Relaxed point defects in Sn2NaCu3O6 (C2/m)

Each is one defect in a periodic cell, named by the atoms that it adds and removes. Nearby atoms may have rearranged, and its site needn't be the most stable one. Unless it was free, the lattice is the bulk crystal's, which may come from another functional.

Sn in place of one O atom (Cu15Na5O29Sn11, charge +1, atomic moments summing to 0.8 μB), loosely relaxed in r2SCAN:
60
Lattice="7.4976 0 -5.8649 0 9.7084 0 6.4886 4.8542 5.7817" pbc="T T T"
Sn 7.506 8.052 -5.856
O 6.47 3.003 -4.887
O 6.518 6.529 -4.826
O 6.932 9.683 -4.717
Cu 6.601 3.012 -3.056
Cu 9.118 4.888 -3.066
Cu 6.63 6.56 -3.013
Cu 9.335 7.883 -3.015
Cu 9.404 11.415 -3.026
Cu 6.819 9.69 -2.887
Cu 11.226 4.764 -1.908
O 3.802 1.761 -1.188
O 6.664 3.015 -1.232
O 3.47 4.834 -1.167
O 9.2 4.821 -1.189
O 12.173 6.525 -1.221
O 6.654 6.619 -1.194
O 9.41 7.875 -1.193
O 11.885 9.682 -1.237
O 9.463 11.453 -1.202
O 3.814 7.853 -1.133
O 6.351 9.665 -1.12
O 12.121 12.869 -0.97
Na 5.603 4.825 -0.33
Na 2.785 9.664 -0.17
Sn 8.404 3.172 -0.133
Sn 2.772 6.428 -0.051
Sn 8.391 6.432 -0.096
Sn 5.597 8.029 -0.084
Sn 11.182 8.051 -0.143
Na 8.405 9.646 -0.056
Sn 5.58 11.285 -0.089
Sn 11.191 11.265 -0.052
Sn 2.827 3.203 0.004
O 7.642 4.79 0.936
Na 11.223 4.769 0.922
O 1.781 1.686 1.023
O 1.912 4.869 0.987
O 4.606 6.533 0.966
O 10.131 6.664 0.986
O 7.36 7.845 1.008
O 1.805 7.907 1.025
O 4.813 9.6 0.991
O 10.474 9.638 0.983
O 7.436 11.43 0.959
O 10.085 12.622 1.045
Sn 4.72 2.932 2.509
Cu 7.301 4.765 2.754
Cu 4.72 6.637 2.787
Cu 10.142 6.774 2.808
Cu 7.475 7.797 2.833
Cu 4.562 9.707 2.798
Cu 10.183 9.667 2.798
Cu 7.419 11.586 2.791
Cu 10.115 12.516 2.858
O 7.134 4.789 4.596
O 7.49 11.517 4.628
O 7.545 7.837 4.659
Na 6.473 9.653 5.589
Sn 6.511 6.408 5.723

Sn in place of one O atom (Cu15Na5O29Sn11, charge -1, atomic moments summing to 0.8 μB), loosely relaxed in r2SCAN:
60
Lattice="7.4976 0 -5.8649 0 9.7084 0 6.4886 4.8542 5.7817" pbc="T T T"
Na 7.529 4.86 -5.7
O 6.865 9.712 -4.764
O 6.527 3.016 -4.714
O 6.528 6.703 -4.72
Cu 3.838 2.05 -2.953
Cu 9.381 7.8 -2.968
Cu 6.61 2.892 -2.879
Cu 9.452 4.853 -2.909
Cu 6.627 6.817 -2.886
Cu 3.903 7.684 -2.938
Cu 6.634 9.708 -2.933
Cu 9.341 11.649 -2.945
O 3.443 4.864 -1.154
O 9.51 7.864 -1.15
O 6.322 9.701 -1.153
O 3.882 1.958 -1.137
O 6.678 2.985 -1.051
O 9.204 4.834 -1.089
O 12.26 6.63 -1.137
O 6.702 6.71 -1.056
O 3.922 7.768 -1.121
Na 2.912 9.707 -1.132
O 9.495 11.54 -1.135
O 12.255 12.789 -1.141
O 12.042 9.708 -1.041
Na 5.636 4.854 -0.255
Na 8.426 9.703 -0.189
Sn 11.249 11.317 -0.052
Sn 0.035 1.617 -0.001
Sn 8.452 3.223 -0.003
Sn 2.843 3.284 0.018
Na 11.263 4.845 -0.012
Sn 2.854 6.45 0.015
Sn 8.48 6.456 -0.021
Sn 0.037 8.102 -0.008
Sn 11.252 8.099 -0.048
Sn 5.667 8.11 0.164
Sn 5.608 11.289 0.152
O 7.669 4.848 1.021
O 10.293 6.616 1.025
O 1.858 8.015 1.044
O 10.455 9.708 1.014
O 10.271 12.778 1.04
O 1.836 1.744 1.068
O 4.582 3.318 1.065
O 2.05 4.867 1.124
O 4.588 6.398 1.069
O 7.654 7.912 1.087
O 7.589 11.47 1.081
Cu 2.783 9.744 1.748
Sn 5.109 9.68 2.567
Cu 7.176 4.873 2.785
Cu 10.077 9.705 2.806
Cu 4.635 3.334 2.897
Cu 4.643 6.393 2.901
Cu 7.597 8.011 2.917
Cu 7.499 11.322 2.908
O 7.175 4.863 4.629
O 7.537 7.942 4.768
O 7.542 11.486 4.758

Sn in place of one Na atom (Cu15Na4O30Sn11, charge +3), loosely relaxed in r2SCAN:
60
Lattice="7.4976 0 -5.8649 0 9.7084 0 6.4886 4.8542 5.7817" pbc="T T T"
O 6.591 3.276 -4.828
O 6.592 6.44 -4.829
O 6.742 9.712 -4.778
Cu 6.622 3.184 -2.953
Cu 9.16 4.858 -2.969
Cu 6.625 6.529 -2.954
Cu 9.317 7.845 -2.991
Cu 6.537 9.709 -2.954
Cu 9.315 11.579 -2.992
O 9.414 7.921 -1.161
O 9.415 11.502 -1.163
O 3.801 1.792 -1.112
O 6.615 3.074 -1.125
O 3.485 4.856 -1.079
O 9.102 4.857 -1.137
O 6.616 6.639 -1.127
O 12.238 6.689 -1.113
O 3.801 7.92 -1.113
O 6.299 9.71 -1.145
O 12.158 9.711 -1.109
O 12.239 12.735 -1.111
Na 11.157 4.857 -0.092
Sn 5.607 8.097 -0.05
Sn 11.13 8.074 -0.072
Na 8.367 9.711 -0.083
Sn 5.606 11.324 -0.05
Sn 11.13 11.349 -0.072
Sn 2.856 3.217 -0.015
Sn 8.376 3.246 -0.037
Na 5.618 4.857 -0.003
Sn 2.855 6.496 -0.015
Sn 8.376 6.468 -0.037
Sn 0.001 8.137 -0.001
Na 2.828 9.711 0.003
O 1.747 1.832 1.026
O 1.829 4.858 1.021
O 10.184 6.649 1.023
O 1.747 7.88 1.028
O 7.368 7.928 1.039
O 4.883 9.712 1.049
O 10.501 9.712 0.993
O 7.37 11.494 1.037
O 10.184 12.775 1.023
O 4.57 3.067 1.078
O 7.685 4.858 1.059
O 4.571 6.646 1.075
Cu 10.235 6.71 2.847
Cu 10.236 9.71 2.848
Cu 10.237 12.713 2.846
Cu 4.67 2.988 2.907
Cu 7.449 4.859 2.867
Cu 4.668 6.723 2.905
Cu 7.363 8.038 2.866
Cu 4.826 9.712 2.881
Cu 7.363 11.383 2.865
O 7.244 4.856 4.69
O 7.395 8.128 4.741
O 7.395 11.293 4.74
Sn 6.489 6.432 5.778
Sn 6.489 9.711 5.779

Sn in place of one Na atom (Cu15Na4O30Sn11, charge +1), loosely relaxed in r2SCAN:
60
Lattice="7.4976 0 -5.8649 0 9.7084 0 6.4886 4.8542 5.7817" pbc="T T T"
Sn 7.497 4.857 -5.86
O 6.457 3.055 -4.768
O 6.457 6.661 -4.766
O 6.756 9.712 -4.769
Cu 9.334 7.868 -2.981
Cu 9.332 11.542 -2.981
Cu 6.512 2.999 -2.932
Cu 9.382 4.866 -2.948
Cu 6.521 6.709 -2.93
Cu 6.54 9.714 -2.943
O 9.382 7.911 -1.152
O 11.882 9.709 -1.164
O 9.384 11.509 -1.152
O 3.837 1.771 -1.108
O 6.597 3.073 -1.112
O 3.516 4.856 -1.107
O 9.118 4.857 -1.137
O 6.598 6.64 -1.109
O 12.212 6.659 -1.145
O 3.837 7.942 -1.106
O 6.338 9.71 -1.122
O 12.214 12.759 -1.145
Sn 8.373 3.254 -0.057
Na 11.177 4.856 -0.068
Sn 8.373 6.461 -0.055
Sn 11.123 8.062 -0.069
Na 8.391 9.711 -0.062
Sn 11.124 11.36 -0.068
Sn 13.983 12.989 -0.084
Sn 2.864 3.213 -0.019
Na 5.595 4.857 -0.028
Sn 2.862 6.501 -0.02
Sn 5.614 8.11 -0.029
Na 2.809 9.712 -0.02
Sn 5.613 11.312 -0.031
O 7.648 4.858 1.033
O 10.148 6.624 1.02
O 7.388 7.93 1.027
O 10.471 9.71 1.014
O 7.389 11.494 1.024
O 10.147 12.797 1.021
O 1.77 1.809 1.052
O 4.603 3.058 1.062
O 2.106 4.859 1.082
O 4.603 6.656 1.061
O 1.772 7.906 1.053
O 4.866 9.712 1.052
Cu 10.237 6.662 2.847
Cu 7.468 7.868 2.848
Cu 10.234 9.71 2.844
Cu 7.474 11.567 2.846
Cu 10.234 12.76 2.849
Cu 4.654 3.021 2.891
Cu 7.448 4.851 2.855
Cu 4.647 6.697 2.89
Cu 4.602 9.708 2.864
O 7.23 4.855 4.68
O 7.525 7.913 4.685
O 7.526 11.51 4.684
Sn 6.485 6.433 5.778

Sn in place of one Na atom (Cu15Na4O30Sn11, charge +2, atomic moments summing to 0.9 μB), loosely relaxed in r2SCAN:
60
Lattice="7.4976 0 -5.8649 0 9.7084 0 6.4886 4.8542 5.7817" pbc="T T T"
O 6.559 3.224 -4.814
O 6.56 6.49 -4.813
O 6.735 9.712 -4.776
Cu 9.188 4.863 -2.964
Cu 9.318 7.845 -2.986
Cu 6.529 9.711 -2.954
Cu 9.313 11.576 -2.987
Cu 6.603 3.156 -2.948
Cu 6.606 6.558 -2.947
Cu 3.75 7.891 -2.933
O 9.399 7.917 -1.157
O 9.4 11.505 -1.157
O 3.812 1.778 -1.11
O 6.609 3.081 -1.119
O 3.504 4.856 -1.088
O 9.097 4.857 -1.132
O 6.61 6.631 -1.119
O 12.225 6.677 -1.125
O 3.812 7.933 -1.108
O 6.315 9.709 -1.141
O 12.093 9.71 -1.123
O 12.229 12.743 -1.125
Na 11.162 4.856 -0.102
Sn 11.128 8.071 -0.071
Na 8.377 9.712 -0.086
Sn 11.127 11.353 -0.07
Sn 2.857 3.217 -0.017
Sn 8.373 3.244 -0.038
Na 5.607 4.856 -0.002
Sn 2.857 6.495 -0.017
Sn 8.373 6.47 -0.038
Sn 0 8.137 -0.001
Sn 5.612 8.099 -0.048
Na 2.824 9.711 0.016
Sn 5.613 11.322 -0.049
O 1.757 1.825 1.037
O 1.892 4.859 1.037
O 10.173 6.635 1.022
O 1.76 7.89 1.038
O 7.376 7.937 1.031
O 4.888 9.712 1.046
O 10.481 9.711 0.999
O 7.376 11.487 1.032
O 10.173 12.791 1.023
O 4.584 3.062 1.07
O 7.67 4.859 1.052
O 4.585 6.651 1.069
Cu 10.236 6.679 2.847
Cu 10.237 9.71 2.846
Cu 4.672 2.991 2.899
Cu 7.457 4.857 2.865
Cu 4.667 6.723 2.899
Cu 7.38 8.011 2.86
Cu 4.798 9.708 2.878
Cu 7.383 11.413 2.861
O 7.251 4.855 4.688
O 7.425 8.077 4.725
O 7.426 11.344 4.727
Sn 6.488 6.431 5.778
Sn 6.489 9.711 5.779

Sn in place of one Cu atom (Cu14Na5O30Sn11, charge +1), loosely relaxed in r2SCAN:
60
Lattice="7.4976 0 -5.8649 0 9.7084 0 6.4886 4.8542 5.7817" pbc="T T T"
Sn 7.489 1.607 -5.838
O 6.449 3.07 -4.777
O 6.487 6.652 -4.799
O 6.763 9.695 -4.77
Cu 9.238 4.847 -2.986
Cu 9.295 7.886 -2.979
Cu 6.543 9.614 -2.951
Cu 9.406 11.518 -2.956
Sn 6.509 4.127 -2.95
Cu 3.809 4.818 -2.912
Cu 6.571 6.867 -2.949
Cu 3.765 7.895 -2.922
O 9.386 7.909 -1.153
O 11.873 9.708 -1.179
O 12.202 12.774 -1.164
O 3.814 1.8 -1.123
O 6.632 3.063 -1.127
O 3.547 4.847 -1.086
O 9.073 4.844 -1.148
O 6.598 6.646 -1.1
O 12.206 6.622 -1.144
O 3.821 7.913 -1.098
O 6.314 9.692 -1.133
O 9.413 11.499 -1.128
Na 11.181 4.848 -0.066
Sn 11.168 8.077 -0.111
Na 8.389 9.701 -0.061
Sn 5.589 11.314 -0.061
Sn 11.188 11.331 -0.074
Sn 2.79 3.229 -0.013
Sn 8.403 3.219 -0.012
Sn 2.79 6.474 -0.018
Sn 8.377 6.475 -0.035
Sn 5.585 8.099 -0.013
Na 2.793 9.71 -0.019
Na 5.582 4.859 0.198
O 10.158 6.648 1.009
O 7.366 7.924 1.049
O 4.854 9.721 1.045
O 10.489 9.697 1.031
O 7.363 11.475 1.021
O 10.181 12.77 1.034
O 1.767 1.796 1.089
O 4.558 3.03 1.053
O 7.697 4.849 1.065
O 2.029 4.853 1.058
O 4.547 6.668 1.077
O 1.76 7.915 1.061
Cu 10.168 6.681 2.838
Cu 7.431 11.538 2.845
Cu 4.633 2.982 2.878
Cu 7.475 4.872 2.887
Cu 4.645 6.69 2.898
Cu 7.441 7.847 2.873
Cu 4.595 9.733 2.862
O 7.218 4.868 4.702
O 7.512 7.885 4.699
O 7.526 11.523 4.666
Na 6.493 9.716 5.563
Sn 6.488 12.957 5.756

One interstitial Cu atom (Cu37Na12O72Sn24, charge +1), loosely relaxed in r2SCAN:
145
Lattice="10.2948 4.8542 -5.8816 4.5855 4.8542 11.6134 7.4976 -9.7084 -5.8649" pbc="T T T"
O 17.079 -4.854 -10.654
Cu 14.036 -3.013 -8.801
O 13.689 0 -7.056
O 11.016 -4.851 -6.962
O 14.126 -3.035 -6.965
O 16.958 -1.895 -7.045
O 11.301 -1.791 -6.962
Sn 10.291 -6.468 -5.872
Na 13.084 -4.847 -5.897
Sn 15.899 -3.261 -5.908
Sn 10.284 -3.241 -5.875
Sn 13.068 -1.608 -5.9
Sn 18.686 -1.629 -5.923
Na 10.288 0 -5.863
Sn 13.069 1.609 -5.901
Sn 10.289 3.239 -5.881
O 9.273 -7.924 -4.797
O 6.486 -6.659 -4.797
O 12.068 -6.637 -4.805
O 9.57 -4.853 -4.78
O 15.155 -4.846 -4.818
O 12.078 -3.054 -4.807
O 17.66 -3.06 -4.828
O 9.27 -1.789 -4.796
O 14.893 -1.742 -4.834
O 12.388 0.001 -4.789
O 14.895 1.744 -4.837
O 9.276 1.795 -4.791
O 12.083 3.058 -4.812
Cu 15.818 0 -4.356
Cu 9.349 -7.885 -2.965
Cu 6.647 -6.893 -2.996
Cu 9.337 -4.853 -2.957
Cu 14.935 -4.851 -2.989
Cu 12.142 -3.013 -2.975
Cu 17.739 -3.04 -2.998
Cu 6.646 -2.814 -3
Cu 14.902 -1.86 -2.977
Cu 9.348 -1.824 -2.965
Cu 12.154 0.001 -2.963
Cu 17.82 -0.001 -2.973
Cu 9.342 1.836 -2.961
Cu 14.903 1.86 -2.979
Cu 12.142 3.017 -2.978
Cu 9.352 4.839 -2.963
Cu 6.548 0.018 -2.948
Cu 6.544 3.021 -2.94
Na 5.596 -4.852 -1.346
O 6.666 -2.957 -1.168
O 15.001 -1.795 -1.152
O 17.535 0 -1.158
O 15.002 1.794 -1.153
O 14.691 4.851 -1.179
O 9.069 -4.854 -1.129
O 12.207 -3.063 -1.147
O 3.831 -1.82 -1.09
O 9.42 -1.789 -1.131
O 6.314 0.021 -1.12
O 11.919 0 -1.142
O 3.812 1.793 -1.094
O 9.409 1.784 -1.132
O 6.61 3.076 -1.111
O 12.209 3.06 -1.149
O 9.113 4.84 -1.136
O 12.213 6.646 -1.147
Na 11.18 -4.852 -0.08
Sn 13.981 -3.243 -0.069
Sn 11.192 -1.616 -0.059
Sn 16.782 -1.616 -0.086
Na 13.984 -0.001 -0.058
Na 19.584 0 -0.077
Sn 11.186 1.616 -0.061
Sn 16.782 1.616 -0.085
Sn 13.982 3.242 -0.07
Na 11.188 4.848 -0.067
Sn 8.392 -3.223 -0.044
Sn 5.604 -1.591 -0.033
Na 2.794 -0.002 -0.028
Na 8.392 0.005 -0.048
Sn 5.586 1.63 -0.028
Sn 8.388 3.229 -0.046
O 10.158 -6.631 1.025
O 7.59 -4.853 1.04
O 13.248 -4.86 1.007
O 10.156 -3.078 1.023
O 15.76 -3.065 0.996
O 7.364 -1.792 1.044
O 12.96 -1.795 1.012
O 18.558 -1.795 0.981
O 10.461 -0.004 1.03
O 16.056 0.002 0.998
O 7.363 1.788 1.036
O 12.962 1.794 1.009
O 18.56 1.802 0.984
O 10.163 3.066 1.019
O 15.769 3.08 0.984
O 13.253 4.862 1.009
O 4.856 -0.007 1.056
Cu 18.275 4.854 2.701
Cu 15.83 -3.019 2.825
Cu 13.033 -1.83 2.839
Cu 15.83 -0.003 2.825
Cu 13.029 1.833 2.836
Cu 10.227 3.028 2.848
Cu 15.843 3.062 2.816
Cu 13.035 4.866 2.833
Cu 15.842 6.644 2.812
Cu 13.023 7.891 2.84
Cu 10.225 -3.039 2.854
Cu 7.448 -1.824 2.871
Cu 4.617 0.001 2.88
Cu 10.235 -0.002 2.857
Cu 7.438 1.843 2.863
Cu 4.637 3.021 2.888
O 15.887 6.641 4.648
O 10.295 -3.077 4.682
O 7.51 -1.807 4.694
O 13.104 -1.786 4.666
O 10.016 0 4.686
O 7.507 1.806 4.689
O 13.1 1.789 4.663
O 4.706 3.063 4.718
O 10.293 3.074 4.676
O 7.212 4.858 4.701
O 12.814 4.867 4.657
O 10.3 6.644 4.692
O 13.095 7.926 4.669
Sn 12.089 -3.248 5.726
Na 6.477 -0.001 5.692
Sn 12.083 3.252 5.723
Sn 9.281 -1.615 5.765
Na 12.085 0.001 5.756
Sn 3.693 1.615 5.803
Sn 9.277 1.619 5.76
Sn 6.484 3.239 5.785
Na 9.282 4.854 5.783
Sn 12.082 6.472 5.755
O 8.512 0.002 6.824
O 11.067 1.806 6.813
O 11.362 4.854 6.839
O 5.471 1.778 6.863
O 8.261 3.059 6.859
Cu 8.324 3.015 8.687
Cu 5.534 4.85 8.695
O 5.316 4.843 10.518

One interstitial Na atom (Cu36Na13O72Sn24, charge +1), loosely relaxed in r2SCAN:
145
Lattice="10.2948 4.8542 -5.8816 4.5855 4.8542 11.6134 7.4976 -9.7084 -5.8649" pbc="T T T"
O 17.086 -4.851 -10.64
Cu 14.026 -3.019 -8.814
O 11.017 -4.855 -6.99
O 14.122 -3.053 -6.98
O 16.943 -1.853 -7.028
O 11.313 -1.795 -6.966
O 13.741 0 -7.025
Na 15.89 0.002 -6.516
Sn 10.297 -6.469 -5.888
Na 13.087 -4.856 -5.905
Sn 15.893 -3.255 -5.91
Sn 10.29 -3.246 -5.889
Sn 13.081 -1.619 -5.899
Sn 18.696 -1.618 -5.93
Na 10.298 -0.004 -5.867
Sn 13.083 1.616 -5.894
Sn 10.291 3.246 -5.875
O 9.277 -7.914 -4.796
O 6.482 -6.648 -4.798
O 12.072 -6.64 -4.811
O 9.572 -4.857 -4.8
O 15.16 -4.856 -4.818
O 12.077 -3.066 -4.809
O 17.663 -3.048 -4.834
O 9.277 -1.796 -4.798
O 14.883 -1.771 -4.818
O 12.388 -0.002 -4.793
O 9.276 1.797 -4.792
O 14.888 1.769 -4.819
O 12.081 3.063 -4.802
Na 15.929 -0.005 -3.671
Cu 9.346 -7.868 -2.964
Cu 6.59 -6.762 -2.978
Cu 9.33 -4.856 -2.978
Cu 12.143 -3.029 -2.977
Cu 17.76 -3.045 -3.01
Cu 6.593 -2.947 -2.978
Cu 14.744 -2.214 -2.991
Cu 9.348 -1.836 -2.968
Cu 12.115 -0.002 -2.975
Cu 9.342 1.832 -2.961
Cu 14.748 2.213 -2.992
Cu 12.146 3.034 -2.971
Cu 9.36 4.851 -2.952
Cu 6.548 0.005 -2.946
Cu 18.421 -0.006 -2.926
Cu 6.534 3.017 -2.946
O 9.092 -4.856 -1.152
O 14.996 -1.827 -1.192
O 11.91 0.001 -1.152
O 17.525 -0.001 -1.24
O 14.996 1.828 -1.194
O 14.702 4.861 -1.163
O 12.212 -3.066 -1.147
O 6.65 -3 -1.147
O 3.824 -1.801 -1.094
O 9.425 -1.796 -1.134
O 6.321 0.009 -1.118
O 3.82 1.788 -1.101
O 9.414 1.784 -1.132
O 6.618 3.068 -1.116
O 12.207 3.071 -1.142
O 9.121 4.847 -1.128
O 12.217 6.646 -1.145
Na 11.191 -4.856 -0.092
Sn 8.405 -3.237 -0.05
Sn 13.985 -3.248 -0.058
Sn 11.194 -1.617 -0.059
Sn 16.787 -1.617 -0.124
Na 13.986 0.003 -0.113
Sn 11.19 1.616 -0.06
Sn 16.788 1.619 -0.127
Sn 13.98 3.246 -0.057
Na 11.19 4.857 -0.053
Sn 5.598 -1.598 -0.03
Na 2.797 0.003 -0.013
Na 8.397 -0.005 -0.047
Na 19.584 0.002 -0.014
Sn 5.594 1.623 -0.032
Sn 8.394 3.23 -0.047
O 16.052 0.002 0.945
O 10.167 -6.623 1.027
O 13.252 -4.862 1.012
O 10.172 -3.083 1.023
O 15.77 -3.053 0.986
O 7.372 -1.803 1.039
O 12.97 -1.784 1.006
O 18.549 -1.798 0.971
O 10.465 -0.006 1.027
O 7.37 1.788 1.037
O 12.969 1.781 1.005
O 18.549 1.803 0.968
O 10.169 3.063 1.023
O 15.771 3.059 0.982
O 13.257 4.865 1.019
O 7.675 -4.854 1.072
O 4.867 0.001 1.066
Cu 15.849 -3.011 2.816
Cu 13.047 -1.822 2.833
Cu 15.831 0.001 2.788
Cu 13.037 1.822 2.833
Cu 15.844 3.015 2.813
Cu 13.037 4.854 2.842
Cu 18.504 4.854 2.754
Cu 15.838 6.677 2.827
Cu 12.999 7.964 2.847
Cu 10.203 -3.112 2.858
Cu 7.464 -1.808 2.861
Cu 4.631 0.019 2.892
Cu 10.239 0.009 2.85
Cu 7.438 1.831 2.866
Cu 4.637 3.021 2.884
Cu 10.237 3.026 2.851
Cu 7.435 4.837 2.874
O 10.294 -3.091 4.687
O 7.512 -1.785 4.683
O 13.103 -1.795 4.659
O 10.015 -0.003 4.674
O 7.507 1.793 4.693
O 13.102 1.791 4.66
O 4.713 3.06 4.715
O 10.301 3.071 4.679
O 7.214 4.849 4.701
O 12.818 4.863 4.663
O 10.31 6.633 4.678
O 15.892 6.647 4.659
O 13.09 7.942 4.678
Sn 12.09 -3.246 5.741
Na 12.086 -0.001 5.736
Sn 12.086 3.244 5.739
Sn 9.285 -1.615 5.759
Na 6.482 0.004 5.766
Sn 3.693 1.623 5.81
Sn 9.284 1.615 5.76
Sn 6.49 3.233 5.787
Na 9.287 4.85 5.782
Sn 12.085 6.469 5.757
O 8.545 -0.001 6.835
O 11.069 1.789 6.818
O 11.361 4.853 6.841
O 5.467 1.789 6.879
O 8.265 3.058 6.856
Cu 8.332 3.023 8.686
Cu 5.535 4.846 8.701
O 5.316 4.848 10.524

One Na vacancy (Cu36Na11O72Sn24, charge -1), relaxed in r2SCAN:
143
Lattice="10.2948 4.8542 -5.8816 4.5855 4.8542 11.6134 7.4976 -9.7084 -5.8649" pbc="T T T"
O 17.077 -4.85 -10.657
Cu 16.843 -4.847 -8.833
Cu 14.047 -3.017 -8.818
O 11.014 -4.853 -6.983
O 14.111 -3.068 -6.985
O 11.313 -1.8 -6.966
O 16.907 -1.784 -6.982
O 13.819 -0.002 -6.984
Sn 10.255 -6.446 -5.881
Na 13.069 -4.853 -5.9
Sn 10.253 -3.26 -5.883
Sn 15.882 -3.239 -5.912
Sn 13.078 -1.621 -5.902
Sn 18.687 -1.616 -5.923
Na 10.283 -0.012 -5.891
Na 15.884 -0.002 -5.901
Sn 13.088 1.614 -5.9
Sn 10.292 3.253 -5.883
O 9.273 -7.917 -4.788
O 12.064 -6.649 -4.816
O 9.647 -4.853 -4.75
O 15.156 -4.856 -4.828
O 12.062 -3.058 -4.819
O 17.665 -3.069 -4.843
O 9.273 -1.789 -4.789
O 14.861 -1.793 -4.829
O 12.358 0.002 -4.815
O 9.282 1.792 -4.8
O 14.866 1.793 -4.828
O 12.076 3.068 -4.817
O 6.448 -6.702 -4.742
Cu 9.34 -7.869 -2.961
Cu 9.356 -4.855 -2.951
Cu 12.131 -3.027 -2.991
Cu 17.733 -3.027 -3.012
Cu 9.335 -1.839 -2.964
Cu 14.933 -1.838 -3
Cu 6.545 -0.004 -2.951
Cu 12.135 -0.002 -2.992
Cu 17.74 0 -3.009
Cu 9.344 1.838 -2.971
Cu 14.943 1.838 -2.999
Cu 6.545 3.02 -2.952
Cu 12.144 3.027 -2.988
Cu 6.538 -6.701 -2.93
Cu 3.757 -4.856 -2.928
Cu 6.536 -3.009 -2.931
O 12.209 -3.069 -1.158
O 15.01 -1.793 -1.17
O 11.916 0 -1.167
O 17.517 -0.003 -1.186
O 15.015 1.792 -1.17
O 12.212 3.068 -1.157
O 14.72 4.855 -1.171
O 9.115 -4.855 -1.125
O 6.61 -3.071 -1.101
O 3.815 -1.79 -1.103
O 9.406 -1.789 -1.132
O 6.315 0.003 -1.122
O 3.816 1.802 -1.099
O 9.409 1.791 -1.14
O 6.612 3.068 -1.122
O 9.117 4.856 -1.138
O 12.21 6.643 -1.145
Na 11.196 -4.861 -0.066
Sn 13.99 -3.244 -0.087
Sn 11.191 -1.615 -0.076
Sn 16.788 -1.615 -0.099
Na 8.386 0.005 -0.053
Na 13.992 0.002 -0.101
Na 19.593 0.012 -0.11
Sn 11.189 1.615 -0.077
Sn 16.799 1.621 -0.099
Sn 8.385 3.239 -0.053
Sn 13.994 3.238 -0.086
Na 11.189 4.854 -0.068
Sn 8.39 -3.239 -0.042
Sn 5.591 -1.61 -0.03
Na 2.786 0.016 -0.027
Sn 5.581 1.622 -0.034
O 10.172 -6.645 1.022
O 7.664 -4.855 1.048
O 13.265 -4.858 1.003
O 10.175 -3.066 1.013
O 15.767 -3.066 0.986
O 7.373 -1.785 1.04
O 12.972 -1.783 0.983
O 18.566 -1.79 0.966
O 10.466 0 1.008
O 16.057 0.002 0.984
O 7.367 1.792 1.034
O 12.968 1.783 0.983
O 18.563 1.799 0.967
O 10.169 3.064 1.009
O 15.766 3.067 0.986
O 13.261 4.851 1.003
O 4.862 0 1.057
Cu 13.034 -4.851 2.833
Cu 10.245 -3.015 2.844
Cu 15.83 -3.015 2.82
Cu 13.045 -1.841 2.813
Cu 10.228 0 2.834
Cu 15.823 0.002 2.809
Cu 13.043 1.843 2.813
Cu 10.24 3.014 2.842
Cu 15.829 3.016 2.818
Cu 13.032 4.847 2.833
Cu 15.833 6.688 2.818
Cu 13.034 7.87 2.836
Cu 7.45 -1.827 2.872
Cu 4.643 0.003 2.883
Cu 7.446 1.833 2.868
Cu 4.637 3.02 2.879
Cu 7.44 4.85 2.864
O 13.135 -1.849 4.626
O 9.935 -0.002 4.634
O 13.133 1.847 4.625
O 15.895 6.645 4.648
O 10.307 -3.066 4.67
O 7.519 -1.796 4.7
O 7.518 1.794 4.698
O 4.716 3.06 4.713
O 10.306 3.063 4.668
O 7.222 4.854 4.691
O 12.798 4.85 4.657
O 10.302 6.641 4.682
O 13.097 7.916 4.665
Sn 12.082 -3.2 5.747
Sn 12.082 3.199 5.746
Sn 12.086 6.455 5.748
Sn 9.328 -1.596 5.765
Na 6.512 -0.002 5.783
Sn 3.698 1.614 5.801
Sn 9.327 1.593 5.764
Sn 6.503 3.231 5.78
Na 9.297 4.838 5.773
O 8.267 3.052 6.847
O 11.367 4.852 6.838
O 8.567 -0.001 6.863
O 5.472 1.785 6.868
O 11.032 1.849 6.87
Cu 8.337 3.014 8.677
O 5.301 4.857 10.522
